Relaxed point defects in Cu3Ga3Te4Se2 (C2)

Each is one defect in a periodic cell, named by the atoms that it adds and removes. Nearby atoms may have rearranged, and its site needn't be the most stable one. Unless it was free, the lattice is the bulk crystal's, which may come from another functional.

One interstitial H atom (Cu24Ga24HSe16Te32, charge +1), loosely relaxed in HSE06:
97
Lattice="0 -11.7493 0 1.902 -5.8747 -11.565 17.691 2.9373 0.0205" pbc="T T T"
Cu 12.269 -11.683 -11.208
Cu 12.275 -5.81 -11.208
Te 4.705 -13.257 -11.051
Te 4.713 -7.377 -11.049
Ga 15.029 -14.762 -10.779
Ga 15.023 -8.897 -10.78
Te 7.637 -16.147 -10.601
Te 7.633 -10.27 -10.602
Ga 17.95 -11.95 -10.495
Ga 18.051 -5.896 -10.344
Te 10.519 -13.239 -10.177
Te 10.52 -7.364 -10.177
Cu 2.954 -11.736 -9.978
Cu 2.941 -5.935 -9.904
Se 13.41 -10.291 -9.608
Se 13.415 -4.419 -9.607
Cu 6.017 -14.64 -9.327
Cu 6.004 -8.774 -9.326
Te 16.283 -7.344 -9.1
Te 16.285 -13.276 -9.04
Ga 8.782 -11.836 -8.851
Se 1.565 -13.487 -8.834
Ga 8.784 -5.962 -8.846
Se 1.431 -7.421 -8.675
Ga 11.749 -8.898 -8.474
Ga 11.755 -3.026 -8.48
Te 4.238 -10.315 -8.29
Te 4.272 -4.458 -8.294
H 18.093 -9.907 -8.123
Cu 14.535 -11.71 -8.027
Cu 14.54 -5.821 -7.996
Se 7.117 -13.224 -7.72
Se 7.122 -7.357 -7.723
Cu 17.612 -3.002 -7.426
Te 10.016 -10.304 -7.147
Cu 17.219 -8.431 -7.06
Te 10.018 -4.425 -7.148
Ga 2.538 -8.835 -7.006
Ga 2.598 -14.85 -6.878
Te 12.912 -13.207 -6.734
Te 12.91 -7.331 -6.732
Ga 5.499 -11.806 -6.569
Ga 5.519 -5.945 -6.549
Te 15.818 -10.347 -6.261
Te 15.84 -4.437 -6.271
Cu 8.27 -8.74 -6.121
Cu 8.274 -2.857 -6.122
Se 18.623 -1.516 -5.753
Se 1.002 -10.208 -5.669
Cu 11.329 -11.678 -5.423
Cu 11.321 -5.808 -5.424
Te 3.768 -7.364 -5.264
Te 3.76 -13.23 -5.248
Ga 14.081 -8.86 -4.979
Ga 14.099 -2.995 -4.993
Te 6.683 -10.276 -4.823
Te 6.691 -4.391 -4.818
Ga 17.06 -5.874 -4.489
Ga 17.089 -0.062 -4.512
Te 9.563 -7.36 -4.392
Te 9.574 -1.486 -4.392
Cu 1.987 -11.808 -4.08
Cu 1.99 -5.925 -4.117
Se 12.47 -10.286 -3.824
Se 12.47 -4.41 -3.839
Cu 5.071 -8.76 -3.548
Cu 5.066 -2.89 -3.539
Te 15.341 -7.378 -3.252
Te 15.339 -1.503 -3.255
Ga 7.83 -11.839 -3.066
Ga 7.827 -5.96 -3.061
Se 0.48 -7.396 -2.86
Se 0.484 -1.559 -2.889
Ga 10.801 -8.899 -2.699
Ga 10.808 -3.029 -2.703
Te 3.32 -10.306 -2.504
Te 3.307 -4.438 -2.511
Cu 13.572 -5.834 -2.235
Cu 13.591 0.05 -2.218
Se 6.163 -7.346 -1.931
Se 6.167 -1.472 -1.932
Cu 16.662 -8.875 -1.662
Cu 16.663 -2.966 -1.633
Te 9.068 -10.304 -1.37
Te 9.07 -4.424 -1.37
Ga 1.583 -8.862 -1.236
Ga 1.589 -2.986 -1.222
Te 11.958 -1.463 -0.951
Te 11.95 -7.336 -0.947
Ga 4.541 -5.926 -0.775
Ga 4.544 -0.059 -0.771
Te 14.877 -4.427 -0.53
Te 14.887 1.448 -0.501
Cu 7.32 -8.739 -0.342
Cu 7.319 -2.864 -0.341
Se 0.039 -10.349 -0.042
Se 17.687 -1.461 -0.001

One interstitial H atom (Cu24Ga24HSe16Te32, charge -1), relaxed in HSE06:
97
Lattice="0 -11.7493 0 1.902 -5.8747 -11.565 17.691 2.9373 0.0205" pbc="T T T"
Cu 12.28 -11.692 -11.219
Cu 12.284 -5.788 -11.198
Te 4.722 -13.267 -11.073
Te 4.69 -7.356 -11.056
Ga 15.145 -14.785 -10.793
Ga 15.03 -8.841 -10.772
Te 7.636 -16.144 -10.62
Te 7.647 -10.272 -10.638
Ga 18.024 -11.765 -10.307
Te 10.511 -13.229 -10.184
Te 10.519 -7.343 -10.172
Ga 18.247 -6.09 -9.953
Cu 2.967 -5.782 -9.971
Cu 2.972 -11.797 -9.94
Se 13.397 -10.271 -9.624
Se 13.437 -4.383 -9.615
Cu 6.054 -8.729 -9.359
Cu 6.046 -14.613 -9.33
Te 16.263 -13.2 -9.045
Te 16.19 -7.398 -8.983
Ga 8.78 -11.817 -8.853
Ga 8.765 -5.951 -8.844
Se 1.426 -13.251 -8.677
Se 1.427 -7.124 -8.682
H 19.115 -6.984 -8.658
Ga 11.759 -8.88 -8.472
Ga 11.769 -3.016 -8.491
Te 4.35 -10.326 -8.344
Te 4.277 -4.38 -8.286
Cu 14.498 -11.676 -8.005
Cu 14.496 -5.788 -7.971
Se 7.136 -13.204 -7.708
Se 7.103 -7.321 -7.711
Ga 2.291 -9.023 -7.375
Cu 17.57 -8.869 -7.385
Cu 17.582 -2.852 -7.363
Te 10.03 -4.42 -7.157
Te 10.02 -10.288 -7.145
Ga 2.515 -14.7 -7.02
Te 12.899 -13.206 -6.721
Te 12.9 -7.333 -6.697
Ga 5.502 -11.781 -6.557
Ga 5.39 -5.974 -6.542
Te 15.814 -10.331 -6.255
Te 15.857 -4.415 -6.275
Cu 8.263 -8.719 -6.122
Cu 8.267 -2.876 -6.12
Se 0.97 -4.364 -5.752
Se 18.608 -7.38 -5.737
Cu 11.327 -11.661 -5.401
Te 3.637 -7.497 -5.44
Cu 11.321 -5.784 -5.403
Te 3.76 -13.226 -5.277
Ga 14.107 -8.87 -4.959
Ga 14.122 -2.984 -4.983
Te 6.651 -4.412 -4.851
Te 6.667 -10.242 -4.808
Ga 17.07 -5.941 -4.54
Ga 17.08 -0.032 -4.515
Te 9.571 -7.35 -4.381
Te 9.559 -1.48 -4.393
Cu 2.019 -5.969 -4.19
Cu 1.977 -11.794 -4.118
Se 12.494 -10.295 -3.787
Se 12.491 -4.399 -3.817
Cu 4.96 -8.706 -3.63
Cu 5.05 -2.888 -3.558
Te 15.356 -7.393 -3.226
Te 15.352 -1.496 -3.246
Ga 7.817 -11.819 -3.067
Ga 7.799 -5.953 -3.08
Se 18.161 -4.469 -2.898
Se 0.474 -1.529 -2.878
Ga 10.833 -8.887 -2.684
Ga 10.82 -3.012 -2.698
Te 3.288 -10.297 -2.522
Te 3.286 -4.445 -2.544
Cu 13.619 -5.817 -2.203
Cu 13.684 0.103 -2.142
Se 6.132 -7.355 -1.975
Se 6.154 -1.463 -1.939
Cu 16.622 -8.908 -1.571
Cu 16.669 -2.979 -1.639
Te 9.074 -10.29 -1.367
Te 9.075 -4.43 -1.384
Ga 1.555 -8.838 -1.253
Ga 1.568 -2.992 -1.232
Te 11.969 -1.429 -0.966
Te 11.996 -7.343 -0.93
Ga 4.523 -5.926 -0.805
Ga 4.514 -0.046 -0.787
Te 14.885 -4.402 -0.478
Cu 7.308 -8.719 -0.368
Cu 7.336 -2.849 -0.355
Te 14.999 1.317 -0.324
Se 17.666 -7.298 -0.013
Se 0.034 -4.426 -0.026
